Relaxed structures: Fm-3m Cu(100) on Fm-3m Al(100)

5 cells of Cu(100) on 4 of Al(100), with [031] along [011]; the film is strained by −0.3% and −0.3% in the plane and +0.5% along its normal. The learned potential PET-MAD placed the film on the substrate, for up to three pairs of terminations. DFT then relaxed up to 6 Å on each side of the interface, with the rest of the substrate held and the rest of the film rigid, and the same atoms of each slab alone.

The strained slab of Fm-3m Cu(100) alone (Cu35), relaxed in r2SCAN+rVV10:
35
Lattice="5.6254 0 0 0 5.6254 0 0 0 24" pbc="T T F"
Cu 4.79 0.292 6.694
Cu 1.415 1.417 6.694
Cu 3.666 2.542 6.694
Cu 0.29 3.667 6.694
Cu 2.54 4.791 6.694
Cu 3.103 0.854 8.429
Cu 5.354 1.979 8.43
Cu 1.978 3.104 8.429
Cu 4.228 4.23 8.429
Cu 0.854 5.355 8.429
Cu 4.791 0.291 10.216
Cu 1.416 1.417 10.217
Cu 3.666 2.542 10.217
Cu 0.291 3.667 10.216
Cu 2.541 4.792 10.217
Cu 3.104 0.854 12.001
Cu 5.354 1.979 12.001
Cu 1.979 3.104 12.001
Cu 4.229 4.229 12.001
Cu 0.854 5.354 12.001
Cu 4.792 0.293 13.763
Cu 1.416 1.418 13.763
Cu 3.667 2.543 13.763
Cu 0.291 3.668 13.763
Cu 2.542 4.793 13.763
Cu 3.102 0.854 15.548
Cu 5.352 1.979 15.548
Cu 1.977 3.104 15.548
Cu 4.227 4.229 15.548
Cu 0.852 5.354 15.548
Cu 4.789 0.291 17.274
Cu 1.413 1.416 17.274
Cu 3.664 2.541 17.274
Cu 0.288 3.667 17.274
Cu 2.539 4.792 17.274
